Relaxed structures: R-3m PtCoO2(0001) on Fm-3m CaS(100)

12 cells of PtCoO2(0001) on 5 of CaS(100), with [1-210] along [001]; the film is strained by +0.9% and −2.9% in the plane and +0.6% along its normal. The learned potential PET-MAD placed the film on the substrate, for up to three pairs of terminations. DFT then relaxed up to 6 Å on each side of the interface, with the rest of the substrate held and the rest of the film rigid, and the same atoms of each slab alone.

The interface (35 Ca, 24 Co, 48 O, 24 Pt and 35 S atoms), relaxed in r2SCAN+rVV10:
166
Lattice="4.0193 4.0193 0 -12.0579 8.0386 0 0 0 43.2" pbc="T T F"
S -2.006 2.008 6.912
S -6.026 6.027 6.912
S -2.006 6.027 6.912
S -10.045 10.046 6.912
S -6.026 10.046 6.912
Ca -4.016 4.017 6.994
Ca 0.003 4.017 6.994
Ca -12.054 8.036 6.994
Ca -8.035 8.036 6.994
Ca -4.016 8.036 6.994
S 0 -0.001 9.787
Ca -2.007 2.009 9.752
S -4.019 4.019 9.787
S 0 4.019 9.787
Ca -6.027 6.028 9.752
Ca -2.007 6.028 9.752
S -8.038 8.038 9.787
S -4.019 8.038 9.787
Ca -10.046 10.047 9.752
Ca -6.027 10.048 9.752
Ca 0 0 12.61
S -2.01 2.01 12.61
S 2.01 2.01 12.61
Ca -4.019 4.019 12.61
Ca 0 4.019 12.61
S -6.029 6.029 12.61
S -2.01 6.029 12.61
Ca -8.039 8.039 12.61
Ca -4.019 8.039 12.61
S -6.029 10.048 12.61
S 0 0 15.452
Ca -2.01 2.01 15.452
Ca 2.01 2.01 15.452
S -4.019 4.019 15.452
S 0 4.019 15.452
Ca -6.029 6.029 15.452
Ca -2.01 6.029 15.452
S -8.039 8.039 15.452
S -4.019 8.039 15.452
Ca -6.029 10.048 15.452
Ca 0 0 18.294
S -2.01 2.01 18.294
S 2.01 2.01 18.294
Ca -4.019 4.019 18.294
Ca 0 4.019 18.294
S -6.029 6.029 18.294
S -2.01 6.029 18.294
Ca -8.039 8.039 18.294
Ca -4.019 8.039 18.294
S -6.029 10.048 18.294
S 0.025 0.023 21.06
Ca -2.012 1.98 21.135
S -4.014 4.037 21.15
S -0.04 4.022 21.093
Ca -6.012 6.035 21.136
Ca -2.003 6.044 21.134
S -8.035 7.997 21.092
Ca -6.056 10.042 21.135
Ca -10.026 10.067 21.147
S -3.998 8.042 21.151
Ca -0.024 4 23.889
Ca -12.043 8.042 23.852
Ca -8.048 8.003 23.892
S -2.029 1.886 23.952
Ca -3.92 3.992 23.971
Ca -4.042 8.136 23.974
S -6.146 10.02 23.952
S -9.972 10.12 23.965
S -5.924 6.029 24.261
S -2.007 6.124 24.265
Pt 2.524 2.531 26.272
Pt 1.929 5.348 26.276
Pt -0.781 5.972 26.348
Pt -6.085 7.26 26.346
Pt -6.712 9.97 26.277
Pt 0.601 0.604 26.392
Pt -0.101 3.202 26.401
Pt -2.694 3.93 26.384
Pt -5.481 4.722 26.371
Pt -3.323 6.581 26.372
Pt -8.862 7.95 26.396
Pt -4.115 9.377 26.383
O 2.603 2.619 28.404
O -5.421 4.613 28.45
O 1.94 5.292 28.41
O -0.709 5.961 28.442
O -3.436 6.647 28.448
O -6.111 7.341 28.44
O -6.783 9.991 28.409
O 0.598 0.604 28.541
O -2.746 3.958 28.535
O -4.091 9.32 28.535
O -0.07 3.29 28.553
O -8.777 7.973 28.552
Co -4.291 3.5 29.449
Co 3.066 4.166 29.432
Co 0.396 4.836 29.448
Co -2.288 5.507 29.444
Co -4.973 6.185 29.423
Co -5.646 8.87 29.441
Co -8.326 9.531 29.435
Co 1.063 2.16 29.464
Co -1.619 2.825 29.466
Co -7.651 6.856 29.475
Co -10.335 7.514 29.466
Co -2.965 8.19 29.45
O -0.489 1.685 30.439
O -3.175 2.37 30.433
O 1.522 3.716 30.431
O -1.16 4.386 30.438
O -3.846 5.061 30.424
O -6.503 5.713 30.429
O -9.198 6.38 30.443
O -1.828 7.057 30.423
O -4.52 7.729 30.425
O -7.194 8.419 30.432
O -9.86 9.064 30.439
O -7.877 11.079 30.427
Pt -0.492 1.706 32.438
Pt -3.171 2.376 32.438
Pt 1.518 3.715 32.438
Pt -1.162 4.385 32.438
Pt -3.841 5.055 32.438
Pt -6.521 5.725 32.438
Pt -9.2 6.395 32.438
Pt -1.832 7.065 32.438
Pt -4.511 7.735 32.438
Pt -7.191 8.405 32.438
Pt -9.87 9.075 32.438
Pt -7.861 11.084 32.438
O -0.49 1.713 34.408
O -3.17 2.383 34.408
O 1.519 3.723 34.408
O -1.16 4.393 34.408
O -3.84 5.063 34.408
O -6.519 5.732 34.408
O -9.199 6.402 34.408
O -1.83 7.072 34.408
O -4.51 7.742 34.408
O -7.189 8.412 34.408
O -9.869 9.082 34.408
O -7.859 11.092 34.408
Co -0.031 3.261 35.419
Co -2.71 3.931 35.419
Co -5.39 4.601 35.419
Co 1.979 5.271 35.419
Co -0.701 5.941 35.419
Co -3.38 6.611 35.419
Co -6.06 7.281 35.419
Co -8.739 7.95 35.419
Co -11.419 8.62 35.419
Co -4.05 9.29 35.419
Co -6.73 9.96 35.419
Co -9.409 10.63 35.419
O 1.094 2.136 36.301
O -1.585 2.806 36.301
O -4.265 3.476 36.301
O 3.104 4.146 36.301
O 0.425 4.816 36.301
O -2.255 5.485 36.301
O -4.934 6.155 36.301
O -7.614 6.825 36.301
O -10.294 7.495 36.301
O -2.925 8.165 36.301
O -5.604 8.835 36.301
O -8.284 9.505 36.301

The strained slab of R-3m PtCoO2(0001) alone (24 Co, 48 O and 24 Pt atoms), relaxed in r2SCAN+rVV10:
96
Lattice="4.0193 4.0193 0 -12.0579 8.0386 0 0 0 23.04" pbc="T T F"
Pt -0.054 3.272 6.575
Pt -2.734 3.942 6.575
Pt -5.413 4.612 6.575
Pt 1.956 5.282 6.575
Pt -0.724 5.952 6.575
Pt -3.404 6.622 6.575
Pt -6.083 7.291 6.575
Pt -8.763 7.961 6.575
Pt -11.442 8.631 6.575
Pt -4.073 9.301 6.575
Pt -6.753 9.971 6.575
Pt -9.432 10.641 6.575
O 0.6 0.606 8.645
O 2.61 2.615 8.645
O -0.07 3.285 8.645
O -2.749 3.955 8.645
O -5.429 4.625 8.645
O 1.94 5.295 8.645
O -0.739 5.965 8.645
O -3.419 6.635 8.645
O -6.098 7.305 8.645
O -8.778 7.975 8.645
O -4.089 9.314 8.645
O -6.768 9.984 8.645
Co 1.06 2.156 9.62
Co -1.62 2.825 9.62
Co -4.299 3.495 9.62
Co 3.07 4.165 9.62
Co 0.39 4.835 9.62
Co -2.29 5.505 9.62
Co -4.969 6.175 9.62
Co -7.649 6.845 9.62
Co -10.328 7.515 9.62
Co -2.959 8.185 9.62
Co -5.639 8.854 9.62
Co -8.319 9.524 9.62
O -0.49 1.696 10.605
O -3.17 2.366 10.605
O 1.519 3.706 10.605
O -1.16 4.376 10.605
O -3.84 5.045 10.605
O -6.519 5.715 10.605
O -9.199 6.385 10.605
O -1.83 7.055 10.605
O -4.509 7.725 10.605
O -7.189 8.395 10.605
O -9.868 9.065 10.605
O -7.859 11.074 10.606
Pt -0.491 1.7 12.613
Pt -3.17 2.37 12.613
Pt 1.519 3.71 12.613
Pt -1.161 4.38 12.613
Pt -3.84 5.05 12.613
Pt -6.52 5.719 12.613
Pt -9.199 6.389 12.613
Pt -1.83 7.059 12.613
Pt -4.51 7.729 12.613
Pt -7.189 8.399 12.613
Pt -9.869 9.069 12.613
Pt -7.859 11.078 12.613
O -0.489 1.708 14.582
O -3.169 2.377 14.582
O 1.521 3.717 14.582
O -1.159 4.387 14.582
O -3.838 5.057 14.582
O -6.518 5.727 14.582
O -9.197 6.397 14.582
O -1.829 7.067 14.582
O -4.508 7.736 14.582
O -7.188 8.406 14.582
O -9.867 9.076 14.582
O -7.858 11.086 14.582
Co -0.029 3.256 15.594
Co -2.709 3.925 15.594
Co -5.388 4.595 15.594
Co 1.98 5.265 15.594
Co -0.699 5.935 15.594
Co -3.379 6.605 15.594
Co -6.058 7.275 15.594
Co -8.738 7.945 15.594
Co -11.417 8.615 15.594
Co -4.049 9.284 15.594
Co -6.728 9.954 15.594
Co -9.408 10.624 15.594
O 1.096 2.13 16.476
O -1.584 2.8 16.476
O -4.263 3.47 16.476
O 3.105 4.14 16.476
O 0.426 4.81 16.476
O -2.254 5.48 16.476
O -4.933 6.149 16.476
O -7.613 6.819 16.476
O -10.292 7.489 16.476
O -2.924 8.159 16.476
O -5.603 8.829 16.476
O -8.283 9.499 16.476

The interface (35 Ca, 24 Co, 48 O, 24 Pt and 35 S atoms), relaxed in r2SCAN+rVV10:
166
Lattice="4.0193 4.0193 0 -12.0579 8.0386 0 0 0 43.2" pbc="T T F"
S -2.006 2.008 6.8
S -6.026 6.027 6.8
S -2.006 6.027 6.8
S -10.045 10.046 6.8
S -6.026 10.046 6.8
Ca -4.016 4.017 6.881
Ca 0.003 4.017 6.881
Ca -12.054 8.036 6.881
Ca -8.035 8.036 6.881
Ca -4.016 8.036 6.881
Ca -2.007 2.009 9.639
Ca -6.027 6.028 9.639
Ca -2.007 6.028 9.639
Ca -10.046 10.047 9.639
Ca -6.027 10.048 9.639
S 0 -0.001 9.674
S -4.019 4.019 9.674
S 0 4.019 9.674
S -8.038 8.038 9.674
S -4.019 8.038 9.674
Ca 0 0 12.497
S -2.01 2.01 12.497
S 2.01 2.01 12.497
Ca -4.019 4.019 12.497
Ca 0 4.019 12.497
S -6.029 6.029 12.497
S -2.01 6.029 12.497
Ca -8.039 8.039 12.497
Ca -4.019 8.039 12.497
S -6.029 10.048 12.497
S 0 0 15.339
Ca -2.01 2.01 15.339
Ca 2.01 2.01 15.339
S -4.019 4.019 15.339
S 0 4.019 15.339
Ca -6.029 6.029 15.339
Ca -2.01 6.029 15.339
S -8.039 8.039 15.339
S -4.019 8.039 15.339
Ca -6.029 10.048 15.339
Ca 0 0 18.181
S -2.01 2.01 18.181
S 2.01 2.01 18.181
Ca -4.019 4.019 18.181
Ca 0 4.019 18.181
S -6.029 6.029 18.181
S -2.01 6.029 18.181
Ca -8.039 8.039 18.181
Ca -4.019 8.039 18.181
S -6.029 10.048 18.181
Ca 2.006 2.013 20.91
Ca -2.027 2.027 21.037
S -4.026 4.025 21.018
Ca -6.047 6.046 21.007
Ca -2.004 6.023 21.006
S -4.019 8.038 21.014
Ca -6.016 10.034 21.045
S -0.004 0.003 21.1
S 0.038 3.981 21.056
S -8.088 8.087 21.051
S -2.021 2.019 23.744
S -6.021 6.021 23.71
S -2.056 6.076 23.726
S -6.047 10.063 23.757
Ca -0.014 0.01 24.018
Ca -4.066 4.066 24.135
Ca -4.006 8.025 24.199
Ca -0.164 4.181 24.375
Ca -7.91 7.907 24.429
S 1.968 2.046 24.577
O -0.077 0.069 26.338
O 1.943 2.068 26.315
O -3.435 3.426 26.344
O -6.103 4.077 26.349
O -4.087 6.093 26.349
O -0.722 2.773 26.37
O 1.237 4.733 26.37
O -1.389 5.399 26.4
O -6.79 6.781 26.376
O -9.416 7.446 26.366
O -4.746 8.756 26.368
O -7.455 9.407 26.366
Co 0.362 1.609 27.324
Co -2.302 2.294 27.301
Co 2.401 3.649 27.323
Co -2.964 4.968 27.315
Co -5.645 5.636 27.302
Co -8.32 6.295 27.332
Co -0.958 6.974 27.315
Co -3.622 7.632 27.327
Co -6.304 8.311 27.332
Co -8.973 8.964 27.349
Co -6.976 10.986 27.305
Co -0.283 4.293 27.368
O -1.167 1.158 28.306
O 0.865 3.146 28.321
O -1.849 3.823 28.322
O -4.519 4.51 28.305
O -7.186 5.167 28.317
O 0.187 5.859 28.322
O -2.495 6.505 28.318
O -5.176 7.177 28.317
O -7.861 7.852 28.327
O -10.552 8.516 28.308
O -5.856 9.866 28.317
O -8.525 10.544 28.308
Pt -1.166 1.157 30.301
Pt 0.85 3.161 30.305
Pt -1.843 3.833 30.304
Pt -4.521 4.512 30.296
Pt -7.196 5.176 30.301
Pt 0.177 5.853 30.303
Pt -2.503 6.513 30.301
Pt -5.185 7.186 30.301
Pt -7.868 7.859 30.308
Pt -10.55 8.522 30.299
Pt -5.857 9.868 30.302
Pt -8.531 10.541 30.299
O -1.172 1.161 32.308
O 0.838 3.171 32.308
O -1.841 3.841 32.308
O -4.521 4.511 32.308
O -7.201 5.181 32.308
O 0.168 5.851 32.308
O -2.511 6.521 32.308
O -5.191 7.191 32.308
O -7.87 7.86 32.308
O -10.55 8.53 32.308
O -5.861 9.87 32.308
O -8.54 10.54 32.308
Co -0.042 0.031 33.284
Co 1.967 2.041 33.284
Co -0.712 2.711 33.284
Co -3.392 3.38 33.284
Co -6.071 4.05 33.284
Co 1.298 4.72 33.284
Co -1.382 5.39 33.284
Co -4.061 6.06 33.284
Co -6.741 6.73 33.284
Co -9.42 7.4 33.284
Co -4.731 8.739 33.284
Co -7.411 9.409 33.284
O 0.417 1.582 34.231
O -2.262 2.252 34.231
O 2.427 3.592 34.231
O -0.252 4.261 34.231
O -2.932 4.931 34.231
O -5.611 5.601 34.231
O -8.291 6.271 34.231
O -0.922 6.941 34.231
O -3.602 7.611 34.231
O -6.281 8.281 34.231
O -8.961 8.951 34.231
O -6.951 10.96 34.231
Pt 0.416 1.609 36.355
Pt -2.264 2.279 36.355
Pt 2.425 3.619 36.355
Pt -0.254 4.288 36.355
Pt -2.934 4.958 36.355
Pt -5.613 5.628 36.355
Pt -8.293 6.298 36.355
Pt -0.924 6.968 36.355
Pt -3.603 7.638 36.355
Pt -6.283 8.308 36.355
Pt -8.963 8.978 36.355
Pt -6.953 10.987 36.355

The strained slab of R-3m PtCoO2(0001) alone (24 Co, 48 O and 24 Pt atoms), relaxed in r2SCAN+rVV10:
96
Lattice="4.0193 4.0193 0 -12.0579 8.0386 0 0 0 23.04" pbc="T T F"
O -0.079 0.064 6.529
O 1.931 2.073 6.529
O -0.748 2.743 6.529
O -3.428 3.413 6.529
O -6.107 4.083 6.529
O 1.261 4.753 6.529
O -1.418 5.423 6.529
O -4.098 6.093 6.529
O -6.777 6.763 6.529
O -9.457 7.433 6.529
O -4.768 8.772 6.529
O -7.447 9.442 6.529
Co 0.378 1.617 7.425
Co -2.302 2.287 7.425
Co 2.387 3.627 7.425
Co -0.292 4.297 7.425
Co -2.972 4.966 7.425
Co -5.651 5.636 7.425
Co -8.331 6.306 7.425
Co -0.962 6.976 7.425
Co -3.642 7.646 7.425
Co -6.321 8.316 7.425
Co -9.001 8.986 7.425
Co -6.991 10.996 7.425
O -1.171 1.155 8.443
O 0.839 3.165 8.444
O -1.84 3.835 8.444
O -4.52 4.505 8.444
O -7.2 5.175 8.444
O 0.169 5.845 8.444
O -2.51 6.515 8.444
O -5.19 7.185 8.444
O -7.869 7.854 8.444
O -10.549 8.524 8.444
O -5.86 9.864 8.444
O -8.539 10.534 8.444
Pt -1.176 1.158 10.425
Pt 0.834 3.168 10.425
Pt -1.846 3.838 10.425
Pt -4.525 4.508 10.425
Pt -7.205 5.178 10.425
Pt 0.164 5.848 10.425
Pt -2.515 6.518 10.425
Pt -5.195 7.187 10.425
Pt -7.875 7.857 10.425
Pt -10.554 8.527 10.425
Pt -5.865 9.867 10.425
Pt -8.544 10.537 10.425
O -1.179 1.159 12.431
O 0.831 3.168 12.431
O -1.849 3.838 12.431
O -4.529 4.508 12.431
O -7.208 5.178 12.431
O 0.161 5.848 12.431
O -2.519 6.518 12.431
O -5.198 7.188 12.431
O -7.878 7.858 12.431
O -10.557 8.527 12.431
O -5.868 9.867 12.431
O -8.548 10.537 12.431
Co 1.96 2.038 13.407
Co -0.719 2.708 13.407
Co -3.399 3.377 13.407
Co 3.97 4.047 13.407
Co 1.29 4.717 13.407
Co -1.389 5.387 13.407
Co -4.069 6.057 13.407
Co -6.748 6.727 13.407
Co -9.428 7.397 13.407
Co -2.059 8.067 13.407
Co -4.739 8.736 13.407
Co -7.418 9.406 13.407
O 0.41 1.579 14.354
O -2.269 2.249 14.354
O 2.42 3.589 14.354
O -0.26 4.258 14.354
O -2.939 4.928 14.354
O -5.619 5.598 14.354
O -8.298 6.268 14.354
O -0.93 6.938 14.354
O -3.609 7.608 14.354
O -6.289 8.278 14.354
O -8.968 8.948 14.354
O -6.959 10.957 14.354
Pt 0.408 1.606 16.477
Pt -2.271 2.276 16.477
Pt 2.418 3.616 16.477
Pt -0.261 4.286 16.477
Pt -2.941 4.955 16.477
Pt -5.621 5.625 16.477
Pt -8.3 6.295 16.477
Pt -0.931 6.965 16.477
Pt -3.611 7.635 16.477
Pt -6.29 8.305 16.477
Pt -8.97 8.975 16.477
Pt -6.96 10.984 16.477
